Relaxed structures: amorphous SiO2/HfO2 with an oxide layer of 50% Dy and 50% Te

Each slab has the added oxide between SiO2 below and HfO2 above. Learned potentials melted, quenched and relaxed it. DFT then relaxed only its middle, for up to 12 steps.

A slab (Dy4Hf24O110Si24Te4), relaxed in r2SCAN:
166
Lattice="10.5 0 0 0 10.5 0 0 0 30" pbc="T T F"
O 1.498 8.148 5.338
O 9.318 9.075 5.439
O 4.139 8.991 5.467
O 6.758 9.815 5.707
O 3.448 6.298 5.757
Si 2.994 7.885 5.941
Si 0.307 8.926 6.129
O 0.81 10.486 6.232
Si 5.265 9.789 6.393
Si 8.231 9.89 6.365
O 5.073 0.924 6.568
O 8.931 0.849 6.757
O 4.364 3.748 6.798
O 0.397 2.699 7.01
Si 3.603 5.219 7.018
Si 0.012 1.104 7.12
Si 4.455 2.186 7.405
O 2.082 4.79 7.449
O 2.825 8.132 7.548
O 10.45 8.149 7.547
O 2.952 1.601 7.603
O 5.263 8.869 7.771
O 8.076 9.159 7.799
Si 1.056 3.74 8.118
O 4.382 6.175 8.126
O 8.307 6.559 8.218
Si 4.171 7.804 8.407
Si 9.045 8.014 8.376
O 0.596 0.721 8.618
O 5.297 2.321 8.804
Si 2.056 1.378 8.936
O 6.665 4.502 8.919
O 10.365 4.466 8.925
O 1.797 2.936 9.32
Si 7.489 5.809 9.439
Si 5.867 3.448 9.793
O 9.295 8.462 9.906
O 3.845 8.175 9.973
O 6.503 6.846 10.111
O 2.766 0.728 10.23
Si 10.118 4.902 10.429
O 0.415 6.304 10.504
O 4.669 4.183 10.602
O 8.543 5.202 10.578
O 6.799 2.775 10.952
Si 3.032 8.295 11.43
Si 8.857 8.974 11.369
O 1.43 8.356 11.477
O 0.314 4.011 11.624
Si 3.414 0.725 11.719
O 4.967 1.134 11.669
O 7.341 9.223 11.669
O 9.741 10.288 11.821
Si 0.432 7.151 11.858
Dy 5.795 7.732 11.862
O 3.536 9.678 12.126
Si 4.535 4.516 12.188
Si 6.048 2.174 12.251
O 2.94 4.611 12.347
O 9.518 7.77 12.347
O 3.676 7.223 12.368
Si 1.394 4.565 12.727
O 5.596 5.627 12.677
O 2.558 1.53 12.847
O 0.896 6.098 13.044
O 5.118 3.239 13.054
O 7.198 1.685 13.272
Si 10.016 0.061 13.371
O 0.017 1.563 13.614
Si 1.536 1.952 14.056
O 1.382 3.607 14.061
O 6.405 7.565 14.14
O 0.684 9.666 14.062
O 5.977 10.138 14.1
O 8.704 10.246 14.293
Si 7.302 0.554 14.404
Te 6.814 5.754 14.502
Te 0.849 8.103 15.169
Te 5.074 9.028 15.325
O 1.875 1.372 15.522
O 5.455 5.436 15.753
O 7.355 1.062 15.932
O 7.945 6.258 16.018
O 4.35 0.217 16.178
O 9.858 8.462 16.339
O 2.097 8.912 16.283
O 0.66 6.219 16.396
O 6.399 8.888 16.602
Te 1.068 4.437 16.813
Hf 2.485 0.209 17.141
Dy 5.729 1.767 17.347
Dy 8.711 10.271 17.285
Hf 9.156 6.751 17.442
O 4.339 3.617 17.473
O 9.809 4.469 17.496
O 7.063 3.476 17.713
Hf 5.733 5.037 17.758
O 2.035 1.865 18.247
O 1.938 4.829 18.45
O 4.732 6.834 18.375
O 6.975 0.257 18.509
O 8.187 8.242 18.589
O 0.769 10.044 18.571
O 3.898 9.957 18.638
O 9.261 1.534 18.693
O 7.761 5.667 18.779
Dy 5.885 8.756 18.761
O 0.019 6.853 19.023
Hf 8.665 3.598 19.083
Hf 3.352 3.351 19.325
O 4.832 1.956 19.396
O 4.954 4.685 19.788
Hf 0.718 1.346 19.893
O 0.211 3.324 19.863
Hf 0.692 8.638 20.132
Hf 0.785 5.424 20.23
Hf 7.787 0.784 20.31
Hf 4.139 6.432 20.293
O 2.185 7.216 20.298
Hf 3.992 0.485 20.378
O 7.513 2.668 20.357
Hf 8.056 6.844 20.48
O 6.035 7.318 20.58
O 2.564 1.997 20.654
O 9.654 10.485 20.737
O 2.634 4.75 20.839
O 9.272 5.076 20.773
O 2.202 9.945 20.843
O 5.939 10.184 20.802
O 9.54 7.943 21.079
O 0.714 0.812 22.477
O 4.199 0.804 22.472
O 7.719 0.806 22.477
O 0.715 6.061 22.472
O 4.215 6.057 22.475
O 7.697 6.06 22.477
O 0.709 3.538 22.674
O 4.208 3.528 22.658
O 7.703 3.534 22.664
O 0.714 8.784 22.664
O 4.212 8.78 22.666
O 7.715 8.784 22.674
Hf 9.456 4.649 22.957
Hf 2.462 4.651 22.956
Hf 5.954 4.653 22.959
Hf 2.463 9.901 22.957
Hf 5.962 9.895 22.956
Hf 9.465 9.903 22.963
Hf 0.71 2.065 24.061
Hf 4.206 2.064 24.053
Hf 7.706 2.067 24.055
Hf 0.714 7.317 24.055
Hf 4.211 7.313 24.059
Hf 7.71 7.313 24.061
O 2.458 0.773 24.433
O 5.956 0.773 24.419
O 9.464 0.775 24.434
O 2.463 6.024 24.427
O 5.956 6.021 24.438
O 9.459 6.024 24.423
O 2.463 3.215 24.484
O 5.953 3.214 24.484
O 9.452 3.214 24.483
O 2.461 8.466 24.485
O 5.96 8.463 24.486
O 9.466 8.463 24.486

A slab (Dy4Hf24O110Si24Te4), relaxed in r2SCAN:
166
Lattice="10.5 0 0 0 10.5 0 0 0 30" pbc="T T F"
O 9.98 6.447 5.322
O 8.835 9.25 5.342
O 8.344 1.584 5.749
O 1.002 4.284 5.668
Si 9.176 7.733 5.96
O 4.013 0.08 6.123
O 3.7 4.014 6.085
O 8.813 4.104 6.063
O 5.351 8.254 6.116
O 2.123 1.965 6.188
Si 10.143 5.045 6.162
O 7.734 7.048 6.152
Si 8.335 0.041 6.271
O 6.27 3.27 6.334
Si 2.203 3.553 6.493
O 1.362 9.98 6.547
Si 7.845 2.907 6.584
O 6.756 10.362 6.611
O 5.545 5.747 6.703
Si 5.262 9.753 6.739
Si 2.582 0.539 6.776
Si 6.294 7.138 6.833
Si 5.084 4.227 6.902
O 10.095 8.07 7.257
O 9.394 0.018 7.526
Si 0.196 9.522 7.612
O 10.331 5.324 7.764
O 1.98 3.914 8.082
O 7.871 2.614 8.199
O 4.989 9.603 8.326
O 2.798 0.661 8.375
O 6.611 7.559 8.381
O 4.756 4.007 8.471
Si 0.583 4.335 8.811
O 10.26 2.956 8.984
O 0.914 9.46 9.061
Si 6.091 8.831 9.231
Si 8.728 2.867 9.563
Si 2.13 10.37 9.649
O 7.215 9.82 9.766
Si 4.733 3.613 10.037
O 0.922 5.065 10.178
O 2.912 6.764 10.238
O 4.664 2.023 10.374
O 8.443 4.264 10.418
O 5.27 8.222 10.429
O 8.467 1.565 10.493
O 2.967 9.298 10.559
O 1.635 0.986 10.698
O 3.439 4.279 10.704
O 6.061 4.027 10.847
Si 2.325 5.388 10.887
Si 3.775 7.947 10.898
Si 7.681 0.25 11.002
Si 7.299 4.843 11.501
O 6.538 6.293 11.687
O 6.363 0.676 11.849
Si 4.971 1.495 11.896
O 8.63 9.867 11.975
Si 2.127 1.217 12.238
O 3.668 0.649 12.352
O 1.917 5.609 12.445
O 4.112 7.424 12.418
O 1.921 2.702 12.697
Si 5.662 7.049 12.846
O 5.101 2.678 12.992
O 8.023 4.712 12.987
O 8.736 7.398 12.975
O 1.26 0.176 13.189
O 6.313 8.495 13.194
Te 1.297 8.812 13.442
Te 8.077 9.065 13.723
Te 1.658 4.461 13.975
O 5.595 6.118 14.188
Te 8.762 5.982 14.381
Si 4.527 2.913 14.49
O 3.449 4.156 14.47
O 10.296 8.891 14.531
O 2.522 8.859 14.816
O 1.718 6.03 14.997
O 3.987 1.615 15.19
O 5.716 3.622 15.324
O 8.004 7.66 15.379
Si 5.958 5.208 15.533
O 7.592 5.228 15.729
O 4.848 8.796 16.055
Dy 3.274 7.137 16.188
Dy 3.297 10.473 16.246
O 5.118 5.892 16.727
O 8.203 9.852 16.771
O 1.252 0.166 16.862
Dy 10.33 8.972 16.866
Hf 6.589 8.721 16.952
O 1.423 7.397 17.254
O 6.763 7.461 18.535
O 3.664 7.6 18.523
O 6.198 9.996 18.471
O 3.258 10.199 18.517
O 10.186 2.157 18.619
O 9.989 4.965 18.599
O 2.98 5.114 18.599
Dy 8.276 0.846 18.669
O 6.38 2.125 18.698
O 3.111 2.174 18.714
O 6.666 4.927 18.749
O 9.768 7.528 18.68
O 10.133 10.108 18.717
Hf 1.318 0.846 18.871
Hf 4.853 5.978 18.945
Hf 1.17 6.124 18.872
Hf 4.783 0.944 19.194
Hf 8.329 6.016 19.168
Hf 3.162 8.746 20.121
Hf 10.072 3.413 20.176
Hf 6.604 3.451 20.227
Hf 2.967 3.561 20.195
Hf 6.539 8.745 20.264
Hf 10.037 8.793 20.261
O 1.434 9.849 20.317
O 8.212 9.825 20.309
O 1.247 4.617 20.395
O 4.77 4.561 20.376
O 1.342 7.347 20.496
O 8.303 2.11 20.614
O 8.368 4.607 20.571
O 4.935 7.278 20.635
O 4.822 9.902 20.582
O 1.321 2.09 20.653
O 8.248 7.325 20.73
O 4.811 2.123 20.764
O 3.063 3.232 22.333
O 6.568 3.237 22.335
O 10.065 3.234 22.33
O 3.078 8.486 22.341
O 6.574 8.488 22.345
O 10.069 8.483 22.342
O 3.069 0.71 22.53
O 6.57 0.713 22.537
O 10.07 0.709 22.524
O 3.069 5.963 22.528
O 6.569 5.963 22.535
O 10.07 5.962 22.528
Hf 1.318 1.827 22.815
Hf 4.818 1.828 22.821
Hf 8.321 1.828 22.818
Hf 1.32 7.079 22.823
Hf 4.821 7.08 22.827
Hf 8.321 7.082 22.828
Hf 3.066 4.492 23.914
Hf 6.568 4.493 23.919
Hf 10.067 4.492 23.913
Hf 3.071 9.744 23.922
Hf 6.571 9.746 23.926
Hf 10.072 9.746 23.92
O 1.318 0.396 24.346
O 8.324 0.397 24.348
O 1.316 3.203 24.283
O 4.817 3.203 24.288
O 8.318 3.204 24.287
O 1.318 5.642 24.344
O 8.32 5.643 24.348
O 1.323 8.454 24.292
O 4.821 8.456 24.297
O 8.321 8.455 24.3
O 4.818 0.396 24.351
O 4.815 5.642 24.35

A slab (Dy4Hf24O110Si24Te4), relaxed in r2SCAN:
166
Lattice="10.5 0 0 0 10.5 0 0 0 30" pbc="T T F"
O 6.786 10.088 5.44
O 9.535 0.22 5.645
O 4.285 0.281 5.633
O 1.712 0.873 5.568
O 4.627 8.132 5.699
O 4.343 5.45 5.946
O 7.779 2.079 5.999
O 3.583 2.873 5.992
O 2.183 6.984 6.014
Si 5.308 9.598 6.05
Si 8.001 0.454 6.178
Si 3.167 1.306 6.2
O 9.868 6.897 6.324
Si 0.483 0.132 6.38
Si 3.774 6.914 6.41
O 8.024 4.979 6.59
O 0.832 9.074 6.653
Si 4.42 4.039 6.774
Si 0.841 7.464 6.802
Si 7.532 3.424 6.923
O 5.934 3.531 6.981
Si 8.569 6.41 7.213
O 7.524 7.674 7.455
O 5.565 9.463 7.647
O 7.997 10.326 7.707
O 0.487 0.898 7.826
O 3.092 1.121 7.806
O 3.866 6.94 8.055
Si 7.041 9.083 8.209
O 8.294 2.97 8.274
O 3.903 4.361 8.289
O 1.005 6.893 8.326
O 9.058 6.115 8.724
Si 1.804 0.98 8.771
Si 3.947 5.738 9.162
Si 10.332 6.827 9.454
O 1.818 10.074 9.619
Si 8.492 3.266 9.819
O 6.982 9.025 9.839
O 1.605 2.078 9.918
O 10.208 8.397 9.924
O 5.366 5.771 9.972
O 7.681 1.949 10.328
O 9.998 3.466 10.278
O 2.835 5.493 10.27
O 7.662 4.554 10.372
Si 1.084 9.036 10.596
O 0.311 6.015 10.766
Si 6.171 4.778 10.94
O 2.141 7.846 10.882
Si 0.617 2.6 11.122
O 5.503 3.289 11.146
O 5.733 0.533 11.197
Si 1.859 6.282 11.28
Si 6.683 9.681 11.305
Si 6.429 1.976 11.352
O 10.055 1.464 11.745
O 8.102 10.13 12.02
O 0.685 9.547 12.108
O 1.514 3.28 12.221
O 5.889 8.658 12.275
O 6.365 5.431 12.427
Si 8.745 1.028 12.56
O 7.356 2.016 12.712
O 2.106 6.01 12.807
O 3.404 9.47 13.144
Te 8.031 5.95 13.235
Si 4.86 8.854 13.566
O 8.676 4.203 13.68
Te 1.3 8.672 13.727
Dy 2.724 4.216 13.896
O 9.101 1.24 14.161
O 4.292 2.733 14.231
Dy 3.162 0.896 14.358
O 4.715 7.49 14.376
O 9.902 8.338 14.38
O 5.467 10.135 14.455
O 1.29 10.225 14.704
O 7.23 6.402 14.777
O 1.653 2.586 14.906
Te 8.137 2.745 14.944
O 4.015 5.045 15.698
O 9.638 3.142 15.949
Hf 5.464 6.341 15.907
Te 9.579 9.269 16.087
Si 5.512 10.359 16.133
Si 0.763 2.863 16.216
O 4.111 0.713 16.305
Dy 4.743 3.037 16.437
O 6.64 1.007 16.548
O 6.528 4.496 16.525
O 5.693 8.776 16.581
O 8.266 8.12 16.698
O 1.281 4.267 16.833
O 0.534 8.503 16.936
O 0.884 1.591 17.182
O 5.721 6.525 17.914
Hf 6.823 8.359 18.28
O 3.217 2.987 18.427
O 5.746 2.937 18.481
Hf 7.005 4.751 18.52
O 3.146 6.413 18.508
O 8.271 3.001 18.561
O 8.19 10.055 18.563
O 5.637 10.174 18.56
Hf 1.924 4.762 18.674
O 8.048 6.514 18.727
Dy 1.743 8.116 18.691
Hf 6.895 1.248 18.828
O 2.765 10.123 18.777
Hf 1.819 1.419 18.935
O 0.524 6.08 19.134
O 0.817 3.317 19.559
O 0.136 0.956 19.901
O 5.532 8.196 19.982
O 0.094 8.445 19.992
Hf 9.494 2.884 20.144
Hf 4.454 3.045 20.14
O 5.648 4.866 20.077
Hf 4.402 6.541 20.093
Hf 9.413 6.662 20.147
Hf 4.321 9.996 20.11
Hf 9.344 9.944 20.198
O 5.535 1.297 20.389
O 8.182 1.281 20.599
O 3.035 1.406 20.634
O 3.074 4.731 20.563
O 8.581 4.725 20.565
O 3.075 8.213 20.619
O 8.163 8.283 20.666
O 4.202 3.023 22.272
O 9.453 3.019 22.268
O 4.202 6.521 22.27
O 9.451 6.517 22.268
O 4.202 10.02 22.271
O 9.451 10.017 22.269
O 1.673 3.019 22.467
O 6.924 3.018 22.465
O 1.674 6.52 22.465
O 6.923 6.518 22.464
O 1.674 10.02 22.466
O 6.923 10.018 22.464
Hf 2.786 1.27 22.755
Hf 8.036 1.268 22.75
Hf 2.787 4.771 22.755
Hf 8.037 4.768 22.751
Hf 2.788 8.271 22.753
Hf 8.036 8.269 22.751
Hf 0.199 3.018 23.854
Hf 5.451 3.018 23.856
Hf 0.199 6.518 23.854
Hf 5.45 6.518 23.854
Hf 0.2 10.017 23.855
Hf 5.45 10.018 23.855
O 4.153 1.272 24.229
O 9.402 1.271 24.226
O 4.153 4.775 24.23
O 9.403 4.77 24.227
O 4.153 8.271 24.23
O 9.402 8.269 24.226
O 1.345 1.268 24.278
O 6.595 1.268 24.277
O 1.343 4.769 24.276
O 6.595 4.767 24.276
O 1.345 8.269 24.278
O 6.596 8.268 24.274

A slab (Dy4Hf24O110Si24Te4), relaxed in r2SCAN:
166
Lattice="10.5 0 0 0 10.5 0 0 0 29" pbc="T T F"
O 10.209 9.089 5.042
O 7.659 10.104 5.033
O 9.969 1.146 5.13
O 5.818 1.536 5.147
O 5.078 9.391 5.107
O 4.571 6.675 5.223
O 2.568 8.235 5.243
O 1.618 2.688 5.393
Si 6.171 0 5.609
O 4.926 4.071 5.594
O 2.42 5.132 5.634
Si 9.177 10.267 5.563
Si 4.148 8.184 5.697
O 7.561 3.459 5.782
Si 1.2 8.951 5.757
O 1.77 10.483 5.769
Si 0.911 1.338 5.899
Si 6.017 2.934 5.987
Si 4.015 5.354 6.012
Si 1.333 4.062 6.228
O 10.188 4.301 6.234
Si 8.727 3.839 6.871
O 0.701 8.116 7.061
O 6.209 0.022 7.239
O 9.097 10.41 7.203
O 4.386 8.223 7.32
O 0.667 1.459 7.499
O 5.759 2.565 7.557
O 4.184 5.686 7.62
O 1.819 3.884 7.749
O 8.077 5.046 7.732
O 8.884 2.545 7.845
Si 9.695 1.157 8.089
Si 5.887 1.155 8.348
Si 4.749 7.035 8.38
O 6.361 6.863 8.59
Si 0.97 7.788 8.595
O 1.502 6.271 8.666
Si 7.145 5.515 9.026
Si 1.665 4.723 9.128
O 2.083 8.863 9.128
O 9.69 0.893 9.624
O 5.867 4.681 9.691
O 5.938 0.834 9.834
O 0.216 4.25 9.767
O 10.317 7.918 9.769
O 4.186 6.837 9.873
O 3.025 4.509 9.996
O 8.338 5.709 10.091
Si 4.435 5.266 10.427
Si 2.253 9.294 10.714
Si 9.614 4.96 10.765
Si 10.184 0.668 11.136
O 3.733 9.641 11.067
O 1.086 10.38 11.074
Si 0.147 7.568 11.37
O 0.032 5.992 11.562
O 1.741 7.964 11.616
O 8.862 3.997 11.822
O 8.868 10.468 11.762
Dy 5.62 10.145 11.917
O 10.367 1.984 12.005
O 4.703 5.315 11.979
O 9.681 8.215 12.434
O 4.9 1.389 12.665
Si 9.541 2.998 12.961
Si 8.965 9.516 13.091
O 2.527 2.628 13.174
Dy 6.445 4.416 13.228
O 7.271 6.414 13.245
O 5.121 8.27 13.199
O 7.381 9.239 13.347
O 2.076 5.312 13.422
Dy 3.326 6.945 13.412
Si 3.951 2.048 13.79
O 8.216 2.646 13.799
O 0.159 3.653 13.882
Si 1.784 3.852 13.954
O 4.754 3.409 14.227
O 9.724 10.167 14.311
Te 6.506 7.681 14.389
O 5.001 5.939 14.609
O 3.562 1.012 14.974
O 0.383 7.989 15.097
O 2.23 3.767 15.536
O 6.794 4.292 15.52
O 6.229 1.33 15.571
O 2.81 7.259 15.599
Hf 7.89 2.411 15.901
Te 5.004 4.623 16.055
O 4.883 8.91 16.055
Te 1.102 6.643 16.231
Hf 10.047 9.518 16.24
Te 1.726 2.038 16.496
Hf 4.904 0.341 16.558
O 8.9 0.776 16.606
O 9.33 3.67 16.604
O 8.502 8.423 16.846
O 5.348 6.141 17.238
O 1.083 0.022 17.266
O 3.451 1.818 17.389
Hf 3.985 7.738 17.436
O 0.489 7.893 17.651
O 7.233 2.697 17.906
O 2.475 6.304 17.868
O 6.34 10.459 17.975
O 1.42 3.04 18.064
O 7.76 5.873 18.11
O 3.384 9.504 18.296
Hf 8.991 4 18.474
Hf 8.906 7.486 18.53
Hf 8.436 0.621 18.607
O 10.145 5.726 18.998
O 9.734 9.607 19.012
O 9.451 2.196 19.142
O 4.942 7.606 19.248
Hf 1.413 9.755 19.171
O 4.909 4.189 19.255
Hf 2.982 2.642 19.378
Hf 6.172 5.997 19.372
Hf 1.47 6.104 19.619
O 4.615 1.479 19.69
Hf 6.2 2.7 19.684
Dy 5.291 9.811 19.759
O 2.078 0.92 20.03
O 7.535 7.72 19.981
O 7.463 4.342 20.113
O 1.958 7.981 20.104
O 7.21 0.883 20.189
O 2.322 4.42 20.156
O 0.901 2.657 21.767
O 6.151 2.659 21.772
O 0.906 6.16 21.77
O 6.154 6.158 21.771
O 0.904 9.662 21.77
O 6.154 9.661 21.772
O 3.429 2.659 21.97
O 8.68 2.658 21.967
O 3.433 6.157 21.968
O 8.682 6.158 21.965
O 3.432 9.659 21.968
O 8.681 9.659 21.974
Hf 2.318 0.908 22.253
Hf 7.569 0.908 22.257
Hf 2.319 4.408 22.254
Hf 7.568 4.408 22.254
Hf 2.321 7.908 22.254
Hf 7.57 7.908 22.256
Hf 4.904 2.658 23.359
Hf 10.156 2.657 23.355
Hf 4.907 6.157 23.358
Hf 10.155 6.157 23.355
Hf 4.906 9.659 23.357
Hf 10.158 9.657 23.358
O 0.954 0.909 23.727
O 6.202 0.91 23.73
O 0.951 4.408 23.725
O 6.202 4.407 23.728
O 0.953 7.91 23.726
O 6.203 7.907 23.728
O 3.761 0.909 23.78
O 9.012 0.91 23.783
O 3.76 4.409 23.783
O 9.01 4.408 23.778
O 3.762 7.909 23.78
O 9.012 7.905 23.782

A slab (Dy4Hf24O110Si24Te4), relaxed in r2SCAN:
166
Lattice="10.5 0 0 0 10.5 0 0 0 30" pbc="T T F"
O 7.376 3.233 5.14
O 6.539 0.26 5.549
Si 7.037 1.801 5.926
O 9.09 5.178 6.041
O 6.461 5.6 6.095
Si 7.638 4.477 6.181
O 8.537 1.467 6.453
O 10.352 9.984 6.51
O 4.227 7.091 6.554
O 6.605 8.215 6.613
O 0.634 2.072 6.734
O 5.668 2.308 6.665
O 10.481 7.232 6.769
Si 6.073 9.755 6.765
Si 5.798 6.813 6.924
O 4.453 9.65 6.902
Si 9.944 0.983 7.04
O 2.06 8.692 7.035
O 3.15 3.108 7.131
O 0.946 4.693 7.142
Si 10.15 5.696 7.166
Si 0.469 8.68 7.286
Si 3.575 8.362 7.372
Si 1.544 3.213 7.471
O 7.687 3.846 7.679
Si 4.573 2.698 7.791
O 6.627 10.364 8.181
O 5.784 6.479 8.531
O 9.738 0.863 8.64
O 4.537 1.378 8.747
O 5.279 3.87 8.706
O 9.519 5.755 8.659
O 0.088 8.867 8.868
O 3.736 7.984 8.961
O 1.504 2.949 9.059
Si 6.876 3.673 9.064
Si 5.978 0.838 9.313
O 6.963 2.128 9.594
Si 4.807 7.029 9.7
Si 10.377 10.274 9.675
O 7.465 4.789 10.078
Si 8.831 5.71 10.12
O 1.216 0.534 10.224
Si 1.633 2.093 10.428
O 3.993 5.938 10.547
O 8.642 7.214 10.672
O 5.729 7.863 10.691
O 5.819 10.488 10.678
O 9.405 9.821 10.86
O 3.113 2.29 11.033
O 9.744 4.923 11.161
O 0.647 2.771 11.549
Si 8.866 8.497 11.645
Si 5.968 9.162 11.601
O 1.735 5.302 11.716
Si 0.455 4.354 12.016
Si 3.294 5.659 11.98
O 7.441 8.988 12.209
O 5.223 2.098 12.43
Si 3.707 2.735 12.49
O 3.987 4.341 12.591
O 4.933 9.106 12.833
O 9.84 8.144 12.894
O 3.433 6.918 12.992
O 0.343 0.032 13.531
Te 6.705 2.56 13.491
O 0.136 4.156 13.562
O 2.782 2.251 13.682
Si 4.223 8.053 13.859
O 6.833 0.763 14.043
Si 10.162 9.217 14.115
Dy 0.631 2.013 14.197
O 5.326 7.247 14.791
O 3.262 9.003 14.75
O 8.723 9.626 14.752
O 5.714 3.178 14.897
Si 7.982 0.459 15.24
O 8.86 1.856 15.196
O 0.472 8.529 15.357
O 9.082 5.461 15.54
Te 0.42 5.55 15.494
Te 3.908 0.282 15.61
O 2.065 0.853 15.726
O 0.512 3.627 16.07
O 6.604 5.177 16.547
Te 6.137 7.013 16.549
O 7.177 0.028 16.561
Dy 8.716 3.646 16.82
Hf 1.301 9.649 16.814
Hf 5.388 3.492 16.955
O 3.579 4.402 17.013
O 4.205 1.75 17.061
O 3.414 9.8 17.158
O 0.081 0.565 17.283
Dy 2.169 2.809 17.275
O 0.536 6.128 17.305
O 7.045 2.461 17.423
O 4.595 6.842 17.501
Hf 7.262 0.478 18.527
O 9.37 4.326 18.817
O 1.401 9.316 18.811
O 5.285 4.108 18.913
O 5.781 9.506 18.885
O 1.928 1.495 19.029
O 1.933 4.168 19.036
Hf 3.773 5.516 18.991
O 8.892 9.677 18.998
Dy 3.974 0.351 19.23
O 8.775 1.682 19.317
Hf 0.422 5.617 19.278
Hf 0.027 0.505 19.388
O 2.187 6.712 19.505
O 5.891 1.482 19.622
O 7.375 7.268 20.148
O 4.697 6.715 20.205
O 10.416 7.212 20.383
Hf 5.704 8.315 20.532
Hf 5.376 3.107 20.65
Hf 9.078 3.254 20.559
Hf 1.785 8.344 20.557
Hf 8.802 8.464 20.602
Hf 2.036 2.893 20.674
O 3.71 1.833 20.868
O 0.213 1.946 20.851
O 3.61 9.353 20.863
O 3.66 4.372 21.008
O 7.235 3.937 21.064
O 0.231 4.489 21.064
O 0.233 9.709 21.062
O 7.243 9.706 21.174
O 1.963 3.2 22.735
O 5.457 3.201 22.734
O 8.96 3.205 22.729
O 1.957 8.451 22.732
O 5.466 8.452 22.73
O 8.956 8.453 22.732
O 1.959 0.476 22.932
O 5.462 0.476 22.925
O 8.96 0.481 22.916
O 1.962 5.726 22.927
O 5.46 5.728 22.923
O 8.959 5.729 22.924
Hf 0.21 4.614 23.215
Hf 3.711 4.611 23.219
Hf 7.209 4.613 23.214
Hf 0.207 9.863 23.215
Hf 3.709 9.864 23.215
Hf 7.212 9.861 23.214
Hf 1.96 1.949 24.319
Hf 5.462 1.946 24.316
Hf 8.96 1.947 24.311
Hf 1.96 7.197 24.315
Hf 5.461 7.197 24.314
Hf 8.959 7.198 24.316
O 0.205 0.799 24.742
O 3.712 0.798 24.742
O 7.214 0.796 24.739
O 0.208 3.241 24.686
O 3.709 3.239 24.693
O 7.208 3.238 24.685
O 0.21 6.049 24.741
O 3.712 6.049 24.742
O 7.208 6.047 24.741
O 0.205 8.491 24.687
O 3.71 8.49 24.683
O 7.209 8.489 24.69
